Relaxed crystal structures

Hf5Sn2N3 (R-3m), relaxed in r2SCAN:
{"group": "R-3m", "cell": {"a": 3.216, "c": 51.993}, "sites": [["Sn", "6c", 0, 0, 0.0963], ["Hf", "3a", 0, 0, 0], ["Hf", "6c", 0, 0, 0.1911], ["Hf", "6c", 0, 0, 0.2829], ["N", "3b", 0, 0, 0.5], ["N", "6c", 0, 0, 0.3577]]}

In2Hf5N3 (R-3m), relaxed in r2SCAN:
{"group": "R-3m", "cell": {"a": 3.212, "c": 52.609}, "sites": [["In", "6c", 0, 0, 0.096], ["Hf", "3a", 0, 0, 0], ["Hf", "6c", 0, 0, 0.1905], ["Hf", "6c", 0, 0, 0.2838], ["N", "3b", 0, 0, 0.5], ["N", "6c", 0, 0, 0.3576]]}
